Relaxed structures from a DFT study of imidazole adsorbed on bare θ-TaN(0001), ending in Ta

They can include metastable forms and reference structures, such as a clean host or a free molecule. Learned potentials proposed many of the starting structures, and made any amorphous part.

A slab (C3H4N38Ta48), relaxed in r2SCAN+rVV10 with the first 36 atoms held:
93
Lattice="10.1499 0 0 -5.0749 8.79 0 0 0 30" pbc="T T F"
Ta 0 0 5
Ta 5.075 0 5
Ta 2.537 1.465 5
Ta 7.612 1.465 5
Ta 0 2.93 5
Ta 5.075 2.93 5
Ta -2.537 4.395 5
Ta 2.537 4.395 5
Ta 0 5.86 5
Ta 5.075 5.86 5
Ta -2.537 7.325 5
Ta 2.537 7.325 5
N 3.383 0 6.44
N 8.458 0 6.44
N 0.846 1.465 6.44
N 5.921 1.465 6.44
N -1.692 2.93 6.44
N 3.383 2.93 6.44
N 0.846 4.395 6.44
N 5.921 4.395 6.44
N -1.692 5.86 6.44
N 3.383 5.86 6.44
N -4.229 7.325 6.44
N 0.846 7.325 6.44
Ta 0 0 7.88
Ta 5.075 0 7.88
Ta 2.537 1.465 7.88
Ta 7.612 1.465 7.88
Ta 0 2.93 7.88
Ta 5.075 2.93 7.88
Ta -2.537 4.395 7.88
Ta 2.537 4.395 7.88
Ta 0 5.86 7.88
Ta 5.075 5.86 7.88
Ta -2.537 7.325 7.88
Ta 2.537 7.325 7.88
N 3.383 0 9.32
N 8.457 0.001 9.322
N 0.844 1.466 9.322
N 5.922 1.465 9.323
N 3.386 2.929 9.32
N 8.456 2.928 9.328
N 0.845 4.391 9.321
N 5.922 4.393 9.323
N -1.694 5.857 9.322
N 3.384 5.859 9.32
N -4.231 7.327 9.32
N 0.845 7.322 9.318
Ta -0.003 0.005 10.768
Ta 2.54 1.467 10.764
Ta 7.611 1.465 10.775
Ta -0.003 2.928 10.78
Ta 5.081 2.93 10.774
Ta 2.54 4.393 10.763
Ta 7.612 4.393 10.775
Ta -0.003 5.853 10.763
Ta 5.078 5.864 10.767
Ta -2.541 7.324 10.765
Ta 2.535 7.324 10.763
Ta 0 8.785 10.764
N 0.855 1.459 12.178
N 5.915 1.452 12.181
N 3.395 2.931 12.18
N 8.448 2.938 12.214
N 0.857 4.395 12.174
N 5.93 4.407 12.191
N -1.702 5.86 12.184
N 3.385 5.863 12.167
N -4.238 7.346 12.183
N 0.835 7.303 12.174
N -1.689 8.786 12.168
N 3.378 8.779 12.178
Ta 0 0.011 13.648
Ta 2.543 1.472 13.634
Ta 2.551 4.387 13.634
Ta 0.015 5.86 13.622
Ta 5.06 5.887 13.634
Ta 2.544 7.28 13.636
Ta -2.544 7.357 13.637
Ta -0.036 8.751 13.634
Ta 7.577 1.377 13.719
Ta 5.081 2.921 13.661
Ta -0.002 2.961 13.671
Ta -2.539 4.464 13.72
C 6.804 2.798 15.454
C -1.129 3.482 15.65
C 8.919 1.971 15.657
N 7.541 1.623 15.78
N 7.642 3.967 15.79
H 5.798 2.841 15.918
H -0.56 1.365 16.257
H -0.451 3.98 16.336
H 7.417 4.457 16.647

A slab (C3H4N38Ta48), relaxed in rev-vdW-DF2 with the first 36 atoms held:
93
Lattice="10.1844 0 0 -5.0922 8.8199 0 0 0 30.102" pbc="T T F"
Ta 0 0 5.017
Ta 5.092 0 5.017
Ta 2.546 1.47 5.017
Ta 7.638 1.47 5.017
Ta 0 2.94 5.017
Ta 5.092 2.94 5.017
Ta -2.546 4.41 5.017
Ta 2.546 4.41 5.017
Ta 0 5.88 5.017
Ta 5.092 5.88 5.017
Ta -2.546 7.35 5.017
Ta 2.546 7.35 5.017
N 3.394 0 6.462
N 8.487 0 6.462
N 0.849 1.47 6.462
N 5.941 1.47 6.462
N -1.698 2.94 6.462
N 3.395 2.94 6.462
N 0.849 4.41 6.462
N 5.941 4.41 6.462
N -1.698 5.88 6.462
N 3.394 5.88 6.462
N -4.243 7.35 6.462
N 0.849 7.35 6.462
Ta 0 0 7.907
Ta 5.092 0 7.907
Ta 2.546 1.47 7.907
Ta 7.638 1.47 7.907
Ta 0 2.94 7.907
Ta 5.092 2.94 7.907
Ta -2.546 4.41 7.907
Ta 2.546 4.41 7.907
Ta 0 5.88 7.907
Ta 5.092 5.88 7.907
Ta -2.546 7.35 7.907
Ta 2.546 7.35 7.907
N 8.485 0 9.356
N 0.848 1.471 9.354
N 5.941 1.468 9.355
N -1.698 2.941 9.356
N 3.394 2.94 9.355
N 0.848 4.41 9.357
N 5.941 4.41 9.354
N -1.697 5.879 9.357
N 3.394 5.88 9.355
N 0.847 7.347 9.355
N -4.242 7.351 9.355
N -1.698 8.819 9.357
Ta 10.18 0.005 10.802
Ta 2.546 1.472 10.803
Ta 7.638 1.472 10.808
Ta 0 2.942 10.804
Ta 5.098 2.937 10.801
Ta 2.544 4.411 10.805
Ta 7.637 4.41 10.801
Ta -0.001 5.876 10.811
Ta 5.095 5.884 10.802
Ta -2.546 7.349 10.806
Ta 2.543 7.35 10.803
Ta -0.001 8.816 10.803
N 8.48 0.005 12.225
N 0.847 1.476 12.231
N 5.941 1.465 12.228
N -1.695 2.944 12.242
N 3.406 2.938 12.215
N 0.85 4.393 12.238
N 5.931 4.412 12.216
N -1.71 5.876 12.237
N 3.4 5.881 12.214
N -4.248 7.362 12.223
N 0.854 7.353 12.227
N -1.706 8.815 12.22
Ta 2.567 1.444 13.688
Ta 7.638 1.469 13.696
Ta 0.043 2.91 13.739
Ta 5.046 2.936 13.683
Ta 2.601 4.41 13.688
Ta 7.581 4.411 13.728
Ta -0.011 5.878 13.692
Ta 5.044 5.894 13.69
Ta -2.55 7.369 13.693
Ta 2.55 7.366 13.685
Ta -5.077 8.811 13.674
Ta 0.012 8.812 13.684
C 8.402 3.062 15.453
C -1.438 5.337 15.633
C -0.072 4.664 15.674
N -0.347 3.224 15.818
N -2.444 4.306 15.789
H 7.936 2.174 15.952
H -1.63 6.217 16.258
H 0.682 5.006 16.39
H -0.039 2.783 16.687

A slab (C3H4N38Ta48), relaxed in vdW-DF2 with the first 36 atoms held:
93
Lattice="10.427 0 0 -5.2135 9.03 0 0 0 30.819" pbc="T T F"
Ta 0 0 5.137
Ta 5.214 0 5.137
Ta 2.606 1.505 5.137
Ta 7.82 1.505 5.137
Ta 0 3.01 5.137
Ta 5.214 3.01 5.137
Ta -2.606 4.515 5.137
Ta 2.606 4.515 5.137
Ta 0 6.02 5.137
Ta 5.213 6.02 5.137
Ta -2.606 7.525 5.137
Ta 2.606 7.525 5.137
N 3.475 0 6.616
N 8.689 0 6.616
N 0.869 1.505 6.616
N 6.083 1.505 6.616
N -1.738 3.01 6.616
N 3.475 3.01 6.616
N 0.869 4.515 6.616
N 6.083 4.515 6.616
N -1.738 6.02 6.616
N 3.475 6.02 6.616
N -4.345 7.525 6.616
N 0.869 7.525 6.616
Ta 0 0 8.095
Ta 5.214 0 8.095
Ta 2.606 1.505 8.095
Ta 7.82 1.505 8.095
Ta 0 3.01 8.095
Ta 5.214 3.01 8.095
Ta -2.606 4.515 8.095
Ta 2.606 4.515 8.095
Ta 0 6.02 8.095
Ta 5.213 6.02 8.095
Ta -2.606 7.525 8.095
Ta 2.606 7.525 8.095
N 8.688 0 9.577
N 0.868 1.507 9.576
N 6.082 1.503 9.576
N -1.738 3.011 9.579
N 3.475 3.01 9.576
N 0.867 4.515 9.58
N 6.084 4.515 9.576
N -1.736 6.018 9.58
N 3.475 6.019 9.577
N -4.344 7.525 9.575
N 0.867 7.521 9.577
N -1.739 9.029 9.578
Ta 10.421 0.006 11.057
Ta 2.607 1.508 11.059
Ta 7.82 1.508 11.067
Ta -0.002 3.014 11.066
Ta 5.221 3.007 11.058
Ta -2.607 4.515 11.066
Ta 2.605 4.515 11.063
Ta -0.002 6.014 11.076
Ta 5.218 6.024 11.058
Ta -2.607 7.523 11.063
Ta 2.604 7.524 11.059
Ta -0.002 9.025 11.06
N 8.679 0.004 12.506
N 0.864 1.516 12.512
N 6.084 1.496 12.508
N -1.74 3.013 12.534
N 3.491 3.008 12.494
N 0.867 4.495 12.528
N 6.081 4.517 12.5
N -1.752 6.012 12.53
N 3.484 6.019 12.493
N -4.352 7.539 12.5
N 0.874 7.526 12.51
N -1.75 9.026 12.498
Ta 2.631 1.473 14.017
Ta 7.818 1.498 14.025
Ta 5.162 3 14.009
Ta 2.68 4.513 14.018
Ta -0.008 6.027 14.048
Ta 5.159 6.038 14.016
Ta 2.61 7.545 14.014
Ta -2.619 7.557 14.015
Ta -5.198 9.016 14.001
Ta 0.018 9.021 14.011
Ta 0.062 2.961 14.077
Ta 7.748 4.521 14.087
C -1.798 3.166 15.894
C -0.111 4.853 16.11
C -1.483 5.458 16.093
N -0.331 3.369 16.194
N -2.478 4.418 16.186
H 8.211 2.309 16.439
H -1.705 6.346 16.673
H 0.62 5.191 16.837
H 0.001 2.931 17.05
